Relaxed structures: Fm-3m Ni(111) on Pnma ThS2(001)

6 cells of Ni(111) on 1 of ThS2(001), with [1-21] along [010]; the film is strained by +0.9% and −1.2% in the plane and +0.2% along its normal. The learned potential PET-MAD placed the film on the substrate, for up to three pairs of terminations. DFT then relaxed up to 6 Å on each side of the interface, with the rest of the substrate held and the rest of the film rigid, and the same atoms of each slab alone.

The interface (Ni36S24Th12), relaxed in r2SCAN+rVV10:
72
Lattice="4.2853 0 0 0 7.2693 0 0 0 50.4" pbc="T T F"
S 1.069 3.367 7.086
S 3.211 6.24 7.808
Th 3.209 1.849 7.934
S 1.07 0.915 9.393
Th 1.063 5.428 9.487
S 3.211 3.477 10.137
S 3.213 7.063 11.573
Th 1.071 1.782 12.02
S 1.071 4.651 12.351
S 3.214 2.619 13.558
Th 3.214 5.446 13.976
S 1.071 0.209 14.382
S 1.071 3.844 15.839
Th 3.214 1.812 16.245
S 3.214 6.253 16.663
S 1.071 1.016 17.87
Th 1.071 5.458 18.288
S 3.214 3.425 18.694
S 3.214 7.06 20.151
Th 1.071 1.823 20.557
S 1.071 4.651 20.975
S 3.214 2.619 22.182
Th 3.214 5.446 22.6
S 1.071 0.209 23.006
S 1.071 3.844 24.463
Th 3.214 1.812 24.869
S 3.214 6.253 25.287
S 1.071 1.016 26.494
Th 1.07 5.441 26.856
S 3.209 3.408 27.295
S 3.21 7.097 28.695
Th 1.06 1.791 29.23
S 1.042 4.539 29.465
S 3.215 2.532 31.029
Th 3.179 5.372 30.98
S 1.11 7.262 31.553
Ni 2.547 2.459 33.208
Ni 0.377 1.241 33.308
Ni 0.401 3.644 33.313
Ni 0.38 6.044 33.343
Ni 2.531 0.013 33.352
Ni 2.514 4.848 33.449
Ni 3.923 0.008 35.323
Ni 1.788 1.232 35.312
Ni 3.93 2.416 35.285
Ni 1.781 3.616 35.337
Ni 3.962 4.854 35.339
Ni 1.804 6.066 35.387
Ni 1.065 0.007 37.332
Ni 3.209 1.217 37.314
Ni 1.063 2.42 37.327
Ni 3.209 3.63 37.317
Ni 1.071 4.842 37.338
Ni 3.222 6.058 37.333
Ni 2.488 0 39.33
Ni 0.345 1.212 39.33
Ni 2.488 2.423 39.33
Ni 0.345 3.635 39.33
Ni 2.488 4.846 39.33
Ni 0.345 6.058 39.33
Ni 3.917 0 41.337
Ni 1.774 1.212 41.337
Ni 3.917 2.423 41.337
Ni 1.774 3.635 41.337
Ni 3.917 4.846 41.337
Ni 1.774 6.058 41.337
Ni 1.06 0 43.344
Ni 3.202 1.212 43.344
Ni 1.06 2.423 43.344
Ni 3.202 3.635 43.344
Ni 1.06 4.846 43.344
Ni 3.202 6.058 43.344

The strained slab of Fm-3m Ni(111) alone (Ni36), relaxed in r2SCAN+rVV10:
36
Lattice="4.2853 0 0 0 7.2693 0 0 0 23.04" pbc="T T F"
Ni 2.515 -0.001 6.543
Ni 0.372 1.211 6.543
Ni 2.515 2.422 6.543
Ni 0.372 3.634 6.543
Ni 2.515 4.846 6.543
Ni 0.372 6.057 6.543
Ni 3.928 -0.001 8.522
Ni 1.785 1.211 8.522
Ni 3.928 2.422 8.522
Ni 1.785 3.634 8.522
Ni 3.928 4.846 8.522
Ni 1.785 6.057 8.522
Ni 1.07 -0.001 10.518
Ni 3.213 1.211 10.518
Ni 1.07 2.422 10.518
Ni 3.213 3.634 10.518
Ni 1.07 4.846 10.518
Ni 3.213 6.057 10.518
Ni 2.502 -0.001 12.523
Ni 0.36 1.211 12.523
Ni 2.502 2.422 12.523
Ni 0.36 3.634 12.523
Ni 2.502 4.846 12.523
Ni 0.36 6.057 12.523
Ni 3.931 -0.001 14.53
Ni 1.788 1.211 14.53
Ni 3.931 2.422 14.53
Ni 1.788 3.634 14.53
Ni 3.931 4.846 14.53
Ni 1.788 6.057 14.53
Ni 1.074 -0.001 16.537
Ni 3.216 1.211 16.537
Ni 1.074 2.422 16.537
Ni 3.216 3.634 16.537
Ni 1.074 4.846 16.537
Ni 3.216 6.057 16.537
